Relaxed structures from a DFT study of the reaction H* + H* → H2(g) (recombinative desorption) at neighbouring atoms of two dimers in one row (Si-H and Si-H) on H-covered Si(001)-2×1, with one C atom in the nearest like top site that isn't bonded to the site

They can include metastable forms and reference structures, such as a clean host or a free molecule. Learned potentials proposed many of the starting structures, and made any amorphous part.

A slab (CH48Si111), relaxed in r2SCAN+rVV10 with the first 64 atoms held:
160
Lattice="15.3748 0 0 0 15.3748 0 0 0 25" pbc="T T F"
H 1.922 0.789 6
H 5.766 0.789 6
H 9.609 0.789 6
H 13.453 0.789 6
H 1.922 3.055 6
H 5.766 3.055 6
H 9.609 3.055 6
H 13.453 3.055 6
H 1.922 4.633 6
H 5.766 4.633 6
H 9.609 4.633 6
H 13.453 4.633 6
H 1.922 6.899 6
H 5.766 6.899 6
H 9.609 6.899 6
H 13.453 6.899 6
H 1.922 8.476 6
H 5.766 8.476 6
H 9.609 8.476 6
H 13.453 8.476 6
H 1.922 10.742 6
H 5.766 10.742 6
H 9.609 10.742 6
H 13.453 10.742 6
H 1.922 12.32 6
H 5.766 12.32 6
H 9.609 12.32 6
H 13.453 12.32 6
H 1.922 14.586 6
H 5.766 14.586 6
H 9.609 14.586 6
H 13.453 14.586 6
Si 1.922 1.922 6.968
Si 5.766 1.922 6.968
Si 9.609 1.922 6.968
Si 13.453 1.922 6.968
Si 1.922 5.766 6.968
Si 5.766 5.766 6.968
Si 9.609 5.766 6.968
Si 13.453 5.766 6.968
Si 1.922 9.609 6.968
Si 5.766 9.609 6.968
Si 9.609 9.609 6.968
Si 13.453 9.609 6.968
Si 1.922 13.453 6.968
Si 5.766 13.453 6.968
Si 9.609 13.453 6.968
Si 13.453 13.453 6.968
Si 0 1.922 8.327
Si 3.844 1.922 8.327
Si 7.687 1.922 8.327
Si 11.531 1.922 8.327
Si 0 5.766 8.327
Si 3.844 5.766 8.327
Si 7.687 5.766 8.327
Si 11.531 5.766 8.327
Si 0 9.609 8.327
Si 3.844 9.609 8.327
Si 7.687 9.609 8.327
Si 11.531 9.609 8.327
Si 0 13.453 8.327
Si 3.844 13.453 8.327
Si 7.687 13.453 8.327
Si 11.531 13.453 8.327
Si 3.886 0.007 9.696
Si 11.568 -0.001 9.683
Si 15.338 0.003 9.691
Si 3.869 3.844 9.674
Si 7.652 3.844 9.674
Si 11.585 3.844 9.663
Si 15.347 3.844 9.683
Si 3.886 7.681 9.696
Si 7.644 7.689 9.678
Si 11.568 7.689 9.683
Si 15.338 7.684 9.691
Si 3.878 11.531 9.688
Si 7.654 11.531 9.688
Si 11.555 11.531 9.693
Si 15.337 11.531 9.687
Si 7.644 15.373 9.678
Si 9.63 3.843 10.907
Si 9.601 7.712 10.933
Si 9.601 15.35 10.933
Si 1.923 0.003 10.961
Si 1.924 3.844 10.959
Si 1.923 7.684 10.96
Si 1.92 11.531 10.959
Si 9.599 11.531 10.977
Si 13.445 0.01 11.143
Si 5.753 3.844 11.104
Si 13.458 3.844 11.12
Si 13.445 7.678 11.142
Si 5.77 11.531 11.134
Si 13.447 11.531 11.133
Si 5.781 0.023 11.153
Si 5.781 7.664 11.153
Si 9.621 1.912 12.197
Si 9.621 5.775 12.197
Si 1.927 1.925 12.278
Si 1.927 5.763 12.278
Si 1.919 9.608 12.274
Si 9.598 9.603 12.288
Si 1.92 13.454 12.275
Si 9.598 13.459 12.289
Si 13.436 1.946 12.543
Si 13.436 5.742 12.543
Si 5.769 9.6 12.533
Si 13.444 9.606 12.537
Si 5.769 13.462 12.533
Si 13.444 13.456 12.538
Si 5.805 1.972 12.553
Si 5.806 5.716 12.553
Si 7.892 2.16 13.741
Si 7.892 5.527 13.741
Si 11.37 5.741 13.75
Si 0.107 1.928 13.77
Si 3.748 1.932 13.769
Si 11.37 1.946 13.75
Si 0.107 5.76 13.77
Si 3.748 5.755 13.769
Si 7.789 9.548 13.789
Si 0.108 9.607 13.77
Si 3.734 9.607 13.766
Si 11.41 9.599 13.782
Si 0.108 13.455 13.77
Si 3.734 13.455 13.766
Si 7.789 13.514 13.789
Si 11.411 13.463 13.782
C 8.437 3.844 14.584
Si 10.405 3.844 14.813
Si 0.721 0.004 14.986
Si 3.131 0.006 14.983
Si 10.797 0.029 14.98
Si 8.394 0.146 14.968
Si 0.717 3.844 14.996
Si 3.122 3.844 14.995
Si 8.394 7.541 14.967
Si 0.721 7.683 14.985
Si 3.131 7.681 14.982
Si 10.797 7.658 14.98
Si 0.719 11.531 14.987
Si 3.127 11.531 14.985
Si 8.388 11.531 14.99
Si 10.798 11.531 14.99
H 8.047 3.844 15.611
H 10.646 3.844 16.286
H 0.191 0.004 16.382
H 3.663 0.002 16.379
H 7.867 0.125 16.366
H 11.336 0.056 16.372
H 0.178 3.844 16.388
H 3.66 3.844 16.389
H 7.867 7.561 16.366
H 11.336 7.631 16.372
H 0.192 7.683 16.381
H 3.662 7.687 16.378
H 0.186 11.53 16.382
H 3.663 11.531 16.379
H 7.87 11.531 16.39
H 11.327 11.531 16.387
